Relaxed point defects in Ba2Sr2As2O (I4/mmm)

Each is one defect in a periodic cell, named by the atoms that it adds and removes. Nearby atoms may have rearranged, and its site needn't be the most stable one. Unless it was free, the lattice is the bulk crystal's, which may come from another functional.

One interstitial As atom (As17Ba16O8Sr16, charge -2, atomic moments summing to 0.3 μB), relaxed in r2SCAN+rVV10:
57
Lattice="-9.809 0 0 0 -9.809 0 -4.9045 -4.9045 17.0405" pbc="T T T"
As -7.317 -7.377 2.138
As -2.41 -7.371 2.109
As -7.311 -2.446 2.107
As -2.41 -2.441 2.136
Ba -9.766 -9.821 2.859
Ba -4.863 -9.812 2.895
Ba -9.765 -4.897 2.965
Ba -4.861 -4.907 3.022
Ba -2.193 -7.559 5.376
Ba -7.52 -7.53 5.442
Ba -7.537 -2.25 5.364
Ba -2.192 -2.288 5.432
As -6.07 -4.863 6.056
As -3.662 -4.946 6.055
As -4.861 -9.807 6.23
As -9.767 -4.909 6.301
As -9.767 -9.805 6.364
Sr -4.852 -7.059 8.17
Sr -4.871 -2.753 8.167
Sr -9.76 -12.092 8.545
Sr -7.091 -9.811 8.548
Sr -2.632 -9.809 8.546
Sr -9.773 -7.528 8.545
Sr -11.964 -4.909 8.627
Sr -7.57 -4.901 8.627
O -12.217 -12.238 8.667
O -7.309 -12.234 8.713
O -12.223 -7.386 8.711
O -7.315 -7.381 8.667
As -4.861 -4.907 10.658
As -9.77 -9.81 10.761
As -4.865 -9.808 10.79
As -9.769 -4.904 10.832
Ba -12.291 -12.241 11.39
Ba -7.242 -12.236 11.4
Ba -12.294 -7.382 11.402
Ba -7.244 -7.374 11.392
Ba -9.767 -9.809 14.087
Ba -4.864 -9.81 14.113
Ba -9.769 -4.909 14.088
Ba -4.865 -4.908 14.052
As -12.232 -12.267 14.785
As -7.305 -12.267 14.788
As -12.229 -7.357 14.787
As -7.303 -7.356 14.782
O -9.768 -9.812 16.931
Sr -14.672 -12.26 17.01
Sr -9.767 -12.257 17.012
O -14.672 -9.812 16.985
Sr -12.213 -9.812 17.037
Sr -7.322 -9.809 17.037
Sr -14.672 -7.363 17.004
Sr -9.768 -7.365 17.011
O -14.672 -4.907 16.998
Sr -12.217 -4.906 16.988
O -9.767 -4.907 16.995
Sr -7.317 -4.909 16.987

One interstitial Ba atom (As16Ba17O8Sr16, charge +2), loosely relaxed in r2SCAN+rVV10:
57
Lattice="-9.809 0 0 0 -9.809 0 -4.9045 -4.9045 17.0405" pbc="T T T"
O -4.899 -9.811 0.025
O -0.008 -9.812 0.023
O -9.783 -4.909 0.018
O -4.933 -4.905 0.024
Sr -2.454 -4.909 0.013
Sr -2.453 -0.003 0.005
As -7.356 -7.416 2.16
As -7.365 -2.395 2.159
As -2.463 -7.368 2.261
As -2.442 -2.445 2.27
Ba -9.351 -4.9 2.732
Ba -5.362 -4.914 2.732
Ba -9.771 -9.801 2.894
Ba -4.942 -9.822 2.887
Ba -2.451 -4.905 4.265
Ba -7.37 -7.383 5.617
Ba -7.351 -2.431 5.615
Ba -2.457 -7.787 5.78
Ba -2.444 -2.016 5.789
As -4.918 -4.916 6.249
As -9.795 -4.903 6.25
As -9.751 -9.806 6.361
As -4.964 -9.805 6.356
O -2.451 -12.236 8.493
O -7.356 -7.353 8.489
O -2.45 -7.386 8.494
Sr -7.355 -4.906 8.51
Sr -2.451 -4.906 8.488
O -7.354 -2.461 8.484
Sr -4.912 -12.27 8.56
Sr -7.354 -9.811 8.58
Sr -9.799 -7.347 8.556
Sr -4.913 -7.348 8.556
Sr -9.797 -2.464 8.552
Sr -12.261 -9.811 8.839
As -9.813 -4.908 10.719
As -4.898 -4.907 10.719
As -9.782 -9.811 10.757
As -4.931 -9.808 10.761
Ba -12.264 -12.324 11.503
Ba -7.356 -12.289 11.466
Ba -12.263 -7.293 11.501
Ba -7.351 -7.332 11.465
Ba -9.748 -9.809 14.056
Ba -4.97 -9.811 14.053
Ba -9.787 -4.906 14.084
Ba -4.93 -4.908 14.084
As -12.26 -12.29 14.792
As -7.357 -12.264 14.829
As -7.359 -7.358 14.827
As -12.264 -7.33 14.793
Sr -12.262 -9.809 16.721
Sr -9.805 -12.273 16.998
Sr -4.91 -12.275 16.996
Sr -4.916 -7.35 16.999
Sr -9.801 -7.349 16.998
Sr -12.262 -4.909 16.981

One interstitial Ba atom (As16Ba17O8Sr16, charge +1, atomic moments summing to 0.3 μB), relaxed in r2SCAN+rVV10:
57
Lattice="-9.809 0 0 0 -9.809 0 -4.9045 -4.9045 17.0405" pbc="T T T"
Sr -2.454 -9.811 0.019
Sr -2.454 -4.906 0.066
As -7.359 -7.422 2.155
As -7.36 -2.388 2.156
As -2.445 -7.379 2.263
As -2.46 -2.434 2.263
Ba -9.354 -4.919 2.763
Ba -5.362 -4.892 2.765
Ba -9.807 -9.806 2.924
Ba -4.909 -9.814 2.921
Ba -2.453 -4.904 4.256
Ba -7.359 -7.364 5.588
Ba -7.351 -2.448 5.585
Ba -2.438 -7.813 5.742
Ba -2.465 -1.998 5.746
As -4.926 -4.901 6.25
As -9.788 -4.915 6.252
As -9.746 -9.808 6.359
As -4.969 -9.809 6.359
O -2.45 -12.236 8.515
O -12.258 -7.386 8.516
Sr -9.798 -7.353 8.543
O -7.353 -7.35 8.525
Sr -4.909 -7.35 8.532
Sr -7.356 -4.907 8.498
Sr -2.449 -4.906 8.451
Sr -9.799 -2.459 8.533
O -7.354 -2.464 8.524
Sr -4.91 -2.462 8.541
Sr -7.353 -9.811 8.551
Sr -12.259 -9.81 8.816
As -9.811 -4.906 10.728
As -4.897 -4.908 10.727
As -9.783 -9.814 10.772
As -4.924 -9.809 10.773
Ba -12.263 -12.328 11.485
Ba -7.358 -12.284 11.451
Ba -12.26 -7.292 11.485
Ba -7.353 -7.335 11.45
Ba -9.744 -9.809 14.062
Ba -4.974 -9.813 14.063
Ba -9.787 -4.904 14.097
Ba -4.928 -4.909 14.098
As -12.264 -12.286 14.785
As -7.363 -12.258 14.828
As -7.36 -7.362 14.828
As -12.267 -7.334 14.786
Sr -12.263 -9.812 16.744
Sr -9.803 -12.27 17.025
Sr -4.915 -12.272 17.016
O -14.689 -9.811 17.033
O -9.837 -9.81 17.035
Sr -4.914 -7.352 17.025
Sr -9.804 -7.35 17.016
Sr -12.263 -4.906 17.007
O -9.802 -4.905 17.027
O -4.916 -4.907 17.024

One interstitial Sr atom (As16Ba16O8Sr17, charge +2), relaxed in r2SCAN+rVV10:
57
Lattice="-9.809 0 0 0 -9.809 0 -4.9045 -4.9045 17.0405" pbc="T T T"
Sr -2.453 -9.809 0.032
O -9.785 -4.908 0.01
O -4.931 -4.906 0.015
Sr -2.454 -4.91 0.042
O -9.823 -9.81 0.054
O -4.893 -9.812 0.057
As -7.354 -7.409 2.171
As -7.365 -2.401 2.173
As -2.459 -7.302 2.323
As -2.447 -2.515 2.321
Ba -9.389 -4.905 2.741
Ba -5.325 -4.908 2.741
Ba -9.765 -9.801 2.9
Ba -4.948 -9.82 2.899
Sr -2.452 -4.904 4.255
Ba -7.365 -7.402 5.612
Ba -7.348 -2.409 5.613
Ba -2.454 -7.779 5.77
Ba -2.45 -2.029 5.772
As -9.862 -4.902 6.188
As -4.841 -4.911 6.192
As -9.758 -9.812 6.343
As -4.957 -9.802 6.338
Sr -9.8 -12.266 8.542
Sr -4.91 -12.264 8.546
O -2.451 -12.235 8.496
Sr -9.801 -7.351 8.546
Sr -4.91 -7.351 8.54
O -2.45 -7.381 8.5
O -7.356 -7.344 8.46
Sr -7.355 -4.904 8.481
Sr -2.451 -4.904 8.471
O -7.354 -2.465 8.456
Sr -7.355 -9.809 8.563
Sr -12.258 -9.808 8.809
As -9.8 -4.904 10.711
As -4.914 -4.903 10.71
As -9.78 -9.811 10.763
As -4.931 -9.806 10.764
Ba -12.262 -12.323 11.495
Ba -7.358 -12.286 11.471
Ba -12.26 -7.292 11.494
Ba -7.354 -7.332 11.468
Ba -9.748 -9.808 14.059
Ba -4.97 -9.81 14.06
Ba -9.786 -4.904 14.084
Ba -4.931 -4.907 14.085
As -12.258 -12.29 14.79
As -7.357 -12.272 14.844
As -12.263 -7.333 14.791
As -7.358 -7.349 14.844
Sr -12.262 -9.81 16.746
Sr -9.807 -12.271 17.011
Sr -4.907 -12.27 17.008
Sr -9.803 -7.352 17.008
Sr -4.913 -7.352 17.013
Sr -12.262 -4.909 16.99

One interstitial Sr atom (As16Ba16O8Sr17, charge +1, atomic moments summing to 0.3 μB), relaxed in r2SCAN+rVV10:
57
Lattice="-9.809 0 0 0 -9.809 0 -4.9045 -4.9045 17.0405" pbc="T T T"
O -4.892 -9.809 0.031
Sr -2.454 -9.809 0.048
O -0.019 -9.811 0.028
Sr -0.009 -2.449 -0.002
Sr -2.455 -4.906 0.077
As -7.355 -7.418 2.159
As -7.365 -2.388 2.158
As -2.447 -7.305 2.314
As -2.464 -2.512 2.312
Ba -9.377 -4.923 2.779
Ba -5.337 -4.889 2.778
Ba -9.793 -9.806 2.934
Ba -4.92 -9.815 2.934
Sr -2.454 -4.907 4.255
Ba -7.36 -7.372 5.572
Ba -7.35 -2.435 5.574
Ba -2.435 -7.789 5.729
Ba -2.469 -2.021 5.728
As -9.861 -4.915 6.199
As -4.842 -4.897 6.204
As -9.745 -9.813 6.356
As -4.964 -9.803 6.352
Sr -2.448 -4.906 8.441
O -12.258 -12.236 8.517
Sr -7.352 -9.81 8.538
O -12.257 -7.384 8.52
Sr -9.8 -7.355 8.53
Sr -4.905 -7.352 8.519
O -7.353 -7.342 8.481
Sr -7.355 -4.905 8.468
Sr -9.801 -2.456 8.521
O -7.354 -2.469 8.481
Sr -4.907 -2.458 8.528
Sr -12.257 -9.809 8.792
As -9.797 -4.904 10.716
As -4.913 -4.909 10.716
As -9.781 -9.811 10.765
As -4.926 -9.807 10.764
Ba -7.358 -12.284 11.447
Ba -7.352 -7.337 11.445
Ba -12.26 -12.326 11.473
Ba -12.258 -7.294 11.472
Ba -9.748 -9.807 14.074
Ba -4.974 -9.81 14.075
Ba -9.788 -4.902 14.103
Ba -4.929 -4.909 14.103
As -12.262 -12.287 14.794
As -7.36 -12.27 14.842
As -12.266 -7.332 14.794
As -7.359 -7.347 14.84
Sr -12.263 -9.81 16.769
Sr -9.807 -12.266 17.039
Sr -4.911 -12.268 17.031
O -14.691 -9.81 17.029
O -9.836 -9.809 17.028
Sr -9.807 -7.351 17.028
Sr -12.264 -4.905 17.02

O in place of one As atom (As15Ba16O9Sr16, charge +1), loosely relaxed in r2SCAN+rVV10:
56
Lattice="-9.809 0 0 0 -9.809 0 -4.9045 -4.9045 17.0405" pbc="T T T"
O -4.906 -4.903 0.034
O -9.811 -9.808 0.169
As -7.369 -7.363 2.235
As -2.441 -7.364 2.237
As -7.371 -2.437 2.238
As -2.447 -2.44 2.239
Ba -9.808 -9.809 2.833
Ba -4.904 -4.904 2.841
Ba -4.906 -9.807 2.9
Ba -9.81 -4.901 2.899
Ba -7.224 -7.224 5.609
Ba -2.589 -7.219 5.582
Ba -7.215 -2.59 5.58
Ba -2.585 -2.583 5.607
As -4.903 -9.805 6.253
As -9.805 -4.9 6.255
As -4.904 -4.903 6.259
O -9.807 -9.802 7.285
O -7.358 -7.357 8.349
O -2.447 -2.445 8.344
Sr -9.806 -12.126 8.406
Sr -12.112 -9.804 8.405
Sr -7.502 -9.807 8.405
Sr -9.808 -7.482 8.41
O -2.448 -7.356 8.358
O -7.358 -2.445 8.353
Sr -4.905 -12.198 8.56
Sr -4.901 -7.413 8.559
Sr -12.213 -4.903 8.56
Sr -7.401 -4.899 8.561
As -4.905 -9.807 10.719
As -9.811 -4.9 10.715
As -4.907 -4.901 10.709
As -9.806 -9.803 10.811
Ba -12.224 -12.223 11.464
Ba -7.387 -12.227 11.462
Ba -12.228 -7.387 11.465
Ba -7.387 -7.389 11.465
Ba -4.907 -4.905 14.026
Ba -9.811 -9.808 14.137
Ba -4.906 -9.808 14.088
Ba -9.811 -4.905 14.084
As -12.272 -12.27 14.807
As -7.351 -12.271 14.807
As -12.273 -7.348 14.805
As -7.351 -7.348 14.805
Sr -9.811 -12.27 17.031
Sr -4.905 -12.259 17.018
Sr -12.273 -9.806 17.032
Sr -7.348 -9.807 17.031
O -4.906 -9.809 17.03
Sr -4.906 -7.358 17.019
Sr -9.811 -7.346 17.033
Sr -12.262 -4.905 17.018
O -9.811 -4.904 17.028
Sr -7.361 -4.905 17.02

O in place of one Ba atom (As16Ba15O9Sr16, charge -2), relaxed in r2SCAN+rVV10:
56
Lattice="-9.809 0 0 0 -9.809 0 -4.9045 -4.9045 17.0405" pbc="T T T"
Sr -7.426 -5.212 0.105
O -4.996 -0.031 0.061
Sr -9.694 -2.441 0.224
Sr -2.469 -0.205 0.162
Sr -7.561 -9.504 0.452
O -8.428 -7.197 1.474
As -2.627 -7.304 2.22
As -7.3 -2.595 2.242
As -2.512 -2.58 2.23
As -6.823 -7.255 2.46
Ba -4.792 -9.966 2.945
Ba -9.735 -5.225 2.87
Ba -4.801 -4.801 3.048
Ba -2.398 -7.519 5.517
Ba -7.52 -2.397 5.491
Ba -2.244 -2.402 5.496
Ba -7.439 -7.546 5.679
As -4.902 -9.877 6.304
As -9.815 -4.968 6.281
As -4.904 -4.97 6.334
As -9.823 -9.858 6.425
Sr -4.916 -2.522 8.432
O -7.373 -7.414 8.522
Sr -4.913 -7.401 8.523
Sr -7.362 -4.952 8.485
Sr -2.474 -4.957 8.469
Sr -7.367 -9.878 8.604
Sr -2.474 -9.87 8.561
Sr -9.835 -7.414 8.574
O -2.469 -7.412 8.561
O -12.273 -2.51 8.589
Sr -9.823 -2.506 8.595
O -7.371 -2.511 8.569
As -4.926 -4.966 10.735
As -9.829 -9.858 10.769
As -4.926 -9.86 10.771
As -9.832 -4.965 10.773
Ba -12.338 -12.331 11.48
Ba -7.342 -12.349 11.477
Ba -12.291 -7.389 11.482
Ba -7.387 -7.372 11.512
Ba -9.904 -9.858 14.143
Ba -4.941 -9.782 14.208
Ba -4.904 -5.006 14.202
Ba -9.934 -4.94 14.23
As -7.464 -12.294 14.745
As -12.323 -12.325 14.834
As -12.356 -7.418 14.795
As -7.452 -7.352 14.807
O -4.976 -4.943 16.809
O -9.881 -9.833 16.85
Sr -9.677 -12.288 16.997
Sr -5.268 -12.318 16.982
O -4.991 -9.805 16.976
Sr -7.443 -9.652 17.026
Sr -10.094 -7.385 16.976

O in place of one Ba atom (As16Ba15O9Sr16, charge -4), relaxed in r2SCAN+rVV10:
56
Lattice="-9.809 0 0 0 -9.809 0 -4.9045 -4.9045 17.0405" pbc="T T T"
Sr -5.131 -7.289 0.013
Sr -4.583 -2.354 0.034
Sr -2.464 -5.024 0.116
O -0.017 -4.82 0.059
Sr -9.647 -7.357 0.177
Sr -7.406 -0.173 0.266
Sr -0.572 -2.139 0.67
O -2.749 -1.294 1.056
As -2.533 -7.379 2.099
As -7.287 -7.313 2.207
As -7.177 -2.529 2.267
Ba -4.238 -10.123 2.818
As -2.457 -3.399 2.893
Ba -9.65 -5.006 2.978
Ba -5.016 -5.035 3.082
Ba -2.328 -7.174 5.338
Ba -7.372 -7.608 5.42
Ba -7.397 -2.273 5.463
Ba -2.265 -2.468 5.706
As -4.849 -9.795 6.293
As -9.737 -9.787 6.419
As -9.71 -4.919 6.358
As -4.864 -4.926 6.387
Sr -7.294 -4.902 8.441
Sr -12.207 -9.779 8.458
Sr -9.757 -7.342 8.508
Sr -4.856 -7.347 8.459
Sr -4.863 -2.45 8.489
O -12.214 -12.25 8.622
Sr -9.745 -12.253 8.607
O -7.302 -12.246 8.577
Sr -7.309 -9.793 8.592
O -7.304 -7.352 8.624
O -12.214 -7.341 8.638
Sr -12.22 -4.903 8.597
As -9.779 -9.794 10.75
As -9.758 -4.886 10.744
As -4.855 -4.884 10.745
As -4.855 -9.794 10.753
Ba -12.236 -7.402 11.448
Ba -7.265 -12.289 11.482
Ba -12.277 -12.163 11.491
Ba -7.316 -7.275 11.451
Ba -9.97 -4.851 14.142
Ba -9.751 -9.715 14.166
Ba -4.76 -4.957 14.196
Ba -4.948 -9.645 14.301
As -7.374 -12.005 14.65
As -12.213 -7.272 14.724
As -7.337 -7.293 14.701
As -12.33 -12.128 14.774
Sr -7.375 -14.295 16.681
O -9.94 -14.609 16.755
O -4.895 -4.832 16.764
O -9.813 -9.743 16.859
Sr -12.282 -9.469 16.998

O in place of one Ba atom (As16Ba15O9Sr16, charge -3, atomic moments summing to 0.4 μB), relaxed in r2SCAN+rVV10:
56
Lattice="-9.809 0 0 0 -9.809 0 -4.9045 -4.9045 17.0405" pbc="T T T"
O -9.813 -4.817 0.042
Sr -4.614 -2.392 0.093
Sr -9.639 -7.353 0.191
Sr -7.39 -0.124 0.231
Sr -0.362 -2.237 0.462
O -2.66 -1.415 1.316
As -2.525 -7.289 2.145
As -7.258 -7.283 2.216
As -7.213 -2.513 2.236
As -2.546 -2.993 2.54
Ba -4.517 -9.93 2.845
Ba -9.759 -4.977 2.964
Ba -4.963 -5.009 3.061
Ba -7.411 -7.549 5.444
Ba -2.306 -7.335 5.431
Ba -7.418 -2.292 5.466
Ba -2.292 -2.447 5.644
As -4.853 -9.793 6.274
As -9.724 -4.919 6.334
As -9.755 -9.795 6.407
As -4.874 -4.911 6.361
Sr -12.213 -9.792 8.498
Sr -9.763 -7.346 8.538
Sr -4.864 -7.348 8.455
Sr -12.226 -4.903 8.541
Sr -7.3 -4.9 8.451
Sr -4.869 -2.448 8.475
O -12.22 -12.253 8.581
Sr -9.756 -12.255 8.577
O -7.311 -12.249 8.578
Sr -7.316 -9.797 8.574
O -7.311 -7.351 8.61
O -12.22 -7.344 8.598
As -4.859 -4.892 10.735
As -9.779 -9.797 10.76
As -4.863 -9.797 10.76
As -9.777 -4.892 10.76
Ba -7.288 -12.276 11.472
Ba -12.257 -12.216 11.484
Ba -12.243 -7.358 11.453
Ba -7.304 -7.292 11.461
Ba -9.781 -9.725 14.147
Ba -4.898 -9.694 14.245
Ba -9.885 -4.878 14.183
Ba -4.808 -4.912 14.189
As -7.351 -12.131 14.714
As -12.293 -12.169 14.79
As -12.224 -7.282 14.78
As -7.32 -7.313 14.78
O -9.804 -9.75 16.844
O -4.883 -4.837 16.783
O -9.859 -14.636 16.902
Sr -7.335 -14.373 16.883
Sr -9.99 -12.19 17.034
Sr -7.356 -9.944 17.025
Sr -12.261 -9.541 17.019

O in place of one Sr atom (As16Ba16O9Sr15, charge -2), loosely relaxed in r2SCAN+rVV10:
56
Lattice="-9.809 0 0 0 -9.809 0 -4.9045 -4.9045 17.0405" pbc="T T T"
Sr -9.724 -2.459 0.012
As -7.087 -7.375 2.249
As -7.317 -2.477 2.175
As -2.443 -2.512 2.16
As -2.763 -7.416 2.293
Ba -9.87 -9.546 2.718
Ba -9.763 -5.08 2.742
Ba -4.933 -9.918 2.839
Ba -4.942 -4.828 2.901
O -1.117 -7.273 3.237
Ba -7.329 -7.368 5.521
Ba -2.375 -7.331 5.495
Ba -7.416 -2.421 5.493
Ba -2.36 -2.441 5.476
As -9.766 -9.823 6.239
As -4.876 -9.823 6.245
As -9.755 -4.867 6.24
As -4.866 -4.883 6.256
Sr -12.223 -9.799 8.448
O -7.311 -7.35 8.43
Sr -4.858 -7.35 8.439
Sr -4.868 -2.445 8.428
Sr -7.314 -9.802 8.471
O -12.22 -7.348 8.476
Sr -9.769 -7.348 8.484
Sr -12.219 -4.898 8.457
Sr -7.315 -4.897 8.453
O -12.222 -2.445 8.48
Sr -9.77 -2.445 8.464
O -7.32 -2.444 8.486
As -9.77 -9.793 10.671
As -4.866 -9.804 10.708
As -9.767 -4.907 10.673
As -4.867 -4.898 10.712
Ba -12.232 -12.255 11.385
Ba -7.326 -12.254 11.4
Ba -12.291 -7.354 11.438
Ba -7.261 -7.347 11.45
Ba -9.802 -4.944 14.045
Ba -9.802 -9.78 14.063
Ba -4.887 -9.941 14.232
Ba -4.875 -4.757 14.233
As -12.096 -12.284 14.648
As -7.452 -12.277 14.656
As -7.333 -7.376 14.76
As -12.252 -7.348 14.757
Sr -7.284 -14.64 16.922
Sr -9.763 -12.269 16.884
O -9.802 -9.837 16.916
Sr -12.331 -14.484 16.99
Sr -12.334 -10.084 16.979
Sr -7.275 -9.937 16.955
O -4.893 -9.743 16.954
Sr -9.855 -7.381 16.957
O -4.897 -4.979 16.987
O -9.793 -4.905 16.988

O in place of one Sr atom (As16Ba16O9Sr15, charge -4), relaxed in r2SCAN+rVV10:
56
Lattice="-9.809 0 0 0 -9.809 0 -4.9045 -4.9045 17.0405" pbc="T T T"
Sr -4.713 -7.368 0.032
Sr -7.584 -9.173 0.09
Sr -7.599 -5.57 0.079
Sr -9.554 -2.46 0.115
O -8.884 -7.353 1.069
As -2.432 -2.486 2.155
As -2.585 -7.352 2.289
As -7.317 -2.448 2.269
Ba -9.746 -9.269 2.546
Ba -9.72 -5.419 2.587
As -6.668 -7.38 2.728
Ba -4.859 -9.898 2.914
Ba -4.876 -4.819 2.88
Ba -2.325 -2.446 5.398
Ba -2.649 -7.347 5.486
Ba -7.5 -2.438 5.46
Ba -7.323 -7.36 5.661
As -9.848 -9.791 6.26
As -4.923 -9.848 6.343
As -9.847 -4.915 6.259
As -4.922 -4.855 6.339
O -7.395 -12.257 8.531
Sr -7.381 -9.813 8.521
Sr -2.481 -9.808 8.46
Sr -9.848 -7.355 8.46
O -2.493 -7.352 8.514
Sr -7.384 -4.891 8.514
Sr -2.479 -4.896 8.463
Sr -9.84 -2.446 8.488
Sr -4.929 -2.449 8.452
O -2.47 -12.257 8.551
O -7.382 -7.352 8.586
Sr -4.932 -7.352 8.583
As -9.848 -9.798 10.685
As -4.94 -9.804 10.729
As -9.845 -4.904 10.685
As -4.946 -4.895 10.732
Ba -12.306 -12.258 11.4
Ba -7.391 -12.255 11.457
Ba -7.387 -7.351 11.502
Ba -12.303 -7.348 11.466
Ba -9.889 -9.802 14.182
Ba -9.887 -4.92 14.18
Ba -4.921 -9.886 14.27
Ba -4.924 -4.799 14.292
As -12.129 -12.27 14.59
As -7.477 -12.27 14.68
As -12.296 -7.355 14.683
As -7.427 -7.367 14.759
O -4.93 -9.66 16.869
O -4.938 -5.064 16.891
O -9.863 -9.853 16.957
Sr -7.292 -9.84 17.006
Sr -10.078 -7.367 16.994
O -9.862 -4.886 16.952
Sr -7.309 -4.916 17.004

As in place of one O atom (As17Ba16O7Sr16, charge -1), loosely relaxed in r2SCAN+rVV10:
56
Lattice="-9.809 0 0 0 -9.809 0 -4.9045 -4.9045 17.0405" pbc="T T T"
Sr -2.48 -5.236 0.064
Sr -7.323 -4.574 0.067
Sr -7.139 -0.448 0.143
Sr -2.664 -9.357 0.158
O -9.806 -4.899 0.276
As -7.28 -7.344 2.281
As -2.51 -2.473 2.288
As -2.566 -7.294 2.395
As -7.216 -2.509 2.394
Ba -9.817 -4.889 2.935
Ba -9.806 -9.817 3.033
Ba -4.89 -4.913 2.982
Ba -4.896 -9.795 3.086
Ba -7.359 -7.334 5.6
Ba -2.443 -7.337 5.627
Ba -7.351 -2.473 5.643
Ba -2.46 -2.467 5.591
As -4.897 -9.811 6.339
As -9.805 -4.907 6.328
As -4.897 -4.9 6.334
As -9.809 -9.807 6.371
O -7.355 -12.262 8.548
Sr -12.259 -9.808 8.521
Sr -7.354 -9.81 8.512
O -12.258 -7.356 8.535
Sr -9.806 -7.359 8.528
O -7.355 -7.358 8.511
Sr -4.901 -7.352 8.514
Sr -12.261 -4.905 8.526
Sr -7.352 -4.904 8.524
Sr -9.807 -2.451 8.509
Sr -4.903 -2.456 8.529
O -2.45 -2.452 8.511
As -9.805 -9.813 10.699
As -4.905 -9.808 10.701
As -9.804 -4.902 10.71
As -4.905 -4.906 10.665
Ba -12.236 -12.271 11.401
Ba -7.361 -7.35 11.406
Ba -12.247 -7.349 11.441
Ba -7.382 -12.265 11.451
Ba -4.907 -9.823 13.96
Ba -4.909 -4.884 13.994
Ba -9.813 -9.808 14.056
Ba -9.803 -4.913 14.097
As -7.425 -7.473 14.64
As -12.208 -12.145 14.656
As -7.372 -12.186 14.757
As -12.256 -7.434 14.761
O -9.804 -4.907 16.764
Sr -14.262 -12.046 16.916
Sr -5.36 -7.573 16.858
Sr -10.132 -12.232 16.962
O -9.806 -9.81 17.038
Sr -9.474 -7.389 16.986
As -4.906 -4.905 17.034

As in place of one Ba atom (As17Ba15O8Sr16, charge +1), relaxed in r2SCAN+rVV10:
56
Lattice="-9.809 0 0 0 -9.809 0 -4.9045 -4.9045 17.0405" pbc="T T T"
O -4.898 -5.094 0.165
Sr -9.806 -2.493 0.248
Sr -7.425 -0.165 0.16
Sr -2.377 -0.165 0.172
O -4.9 -0.088 0.177
As -7.25 -2.683 2.2
As -2.549 -2.68 2.253
As -7.682 -7.593 2.406
As -2.111 -7.594 2.366
Ba -4.909 -4.896 2.934
Ba -4.922 -10.04 2.954
Ba -9.809 -4.955 2.981
As -9.837 -8.963 3.216
Ba -7.467 -2.323 5.489
Ba -2.338 -2.33 5.494
Ba -7.305 -7.278 5.605
Ba -2.501 -7.265 5.596
As -9.833 -9.476 5.865
As -4.914 -9.713 6.286
As -9.808 -4.78 6.305
As -4.918 -4.825 6.269
O -7.385 -12.167 8.434
Sr -4.911 -12.188 8.403
O -2.435 -12.169 8.427
Sr -7.325 -9.743 8.528
Sr -2.496 -9.741 8.514
O -7.367 -7.288 8.505
Sr -4.91 -7.275 8.54
O -2.453 -7.286 8.502
Sr -9.814 -7.213 8.491
Sr -7.326 -4.817 8.471
Sr -2.497 -4.819 8.474
Sr -9.813 -2.481 8.625
As -9.82 -9.751 10.619
As -4.915 -9.763 10.736
As -4.912 -4.828 10.708
As -9.816 -4.843 10.758
Ba -12.26 -7.307 11.43
Ba -7.361 -7.3 11.423
Ba -12.334 -12.258 11.481
Ba -7.283 -12.263 11.484
Ba -9.806 -9.863 13.994
Ba -4.904 -5.074 14.136
Ba -9.813 -4.995 14.116
Ba -4.901 -9.766 14.155
As -12.214 -7.463 14.822
As -7.39 -7.468 14.817
As -12.206 -12.339 14.852
As -7.398 -12.347 14.865
O -4.902 -5.016 16.714
Sr -9.809 -12.397 16.924
Sr -4.889 -12.383 16.948
Sr -12.265 -9.87 17.001
Sr -7.34 -9.874 17.012
O -4.9 -9.879 17.025
Sr -9.8 -7.474 17.011

As in place of one Ba atom (As17Ba15O8Sr16, charge -1), relaxed in r2SCAN+rVV10:
56
Lattice="-9.809 0 0 0 -9.809 0 -4.9045 -4.9045 17.0405" pbc="T T T"
O -5.013 -4.901 0.031
Sr -2.452 -9.801 0.175
Sr -9.869 -7.459 0.222
O -9.853 -4.902 0.163
Sr -0.072 -2.347 0.234
As -7.33 -7.503 2.225
As -2.61 -7.249 2.198
As -2.61 -2.555 2.234
As -7.305 -2.312 2.183
Ba -9.993 -4.913 2.932
As -8.341 -9.816 3.013
Ba -4.897 -9.83 2.975
Ba -4.918 -4.92 2.955
Ba -7.448 -7.558 5.544
Ba -2.35 -7.495 5.496
Ba -7.444 -2.258 5.521
Ba -2.337 -2.323 5.514
As -4.866 -9.815 6.32
As -9.81 -4.905 6.263
As -4.896 -4.906 6.259
As -9.845 -9.807 6.464
Sr -7.349 -4.905 8.403
Sr -2.461 -4.906 8.433
O -7.358 -12.258 8.534
O -7.358 -7.361 8.523
Sr -4.901 -7.34 8.459
Sr -4.902 -2.472 8.457
O -12.264 -12.267 8.591
Sr -9.815 -12.269 8.554
Sr -12.273 -9.809 8.6
Sr -7.352 -9.811 8.599
O -12.265 -7.351 8.592
Sr -9.818 -7.351 8.555
As -4.923 -4.905 10.694
As -9.805 -9.808 10.777
As -4.92 -9.81 10.778
As -9.809 -4.904 10.752
Ba -12.307 -12.307 11.439
Ba -7.349 -12.292 11.426
Ba -12.3 -7.312 11.439
Ba -7.348 -7.322 11.424
Ba -9.85 -9.812 14.069
Ba -4.974 -9.808 14.13
Ba -9.777 -4.9 14.128
Ba -5.027 -4.905 14.103
As -12.312 -12.22 14.813
As -7.408 -12.239 14.823
As -12.315 -7.386 14.812
As -7.403 -7.373 14.817
O -4.978 -4.907 16.661
Sr -12.344 -9.796 16.927
Sr -12.334 -4.907 16.896
Sr -9.836 -12.262 17.001
Sr -7.413 -9.811 16.999
Sr -9.821 -7.352 16.991
O -9.833 -4.904 16.967
